Relaxed structures from a DFT study of gaseous CuCl(OH); name: chloro(hydroxo)copper

They can include metastable forms and fragments. An ion may have rearranged or come apart. Learned potentials proposed many of the starting structures.

The neutral form of CuCl(OH) (1 Cl, 1 Cu, 1 H and 1 O atoms, doublet), relaxed in ωB97X-D3(BJ):
4
pbc="F F F"
Cu -0.064 -0.215 -0.458
Cl -0.27 -0.397 -2.504
O 0.101 -0.125 1.276
H 0.233 0.737 1.686

The cation of CuCl(OH) (1 Cl, 1 Cu, 1 H and 1 O atoms, charge +1, triplet), relaxed in ωB97X-D3(BJ):
4
pbc="F F F"
Cu 0.071 -0.306 -0.515
Cl -0.261 -0.45 -2.559
O 0.249 -0.004 1.272
H -0.059 0.759 1.801

The anion of CuCl(OH) (1 Cl, 1 Cu, 1 H and 1 O atoms, charge -1, singlet), relaxed in ωB97X-D3(BJ):
4
pbc="F F F"
Cu -0.151 -0.171 -0.455
Cl -0.207 -0.369 -2.595
O -0.152 -0.049 1.385
H 0.509 0.589 1.666
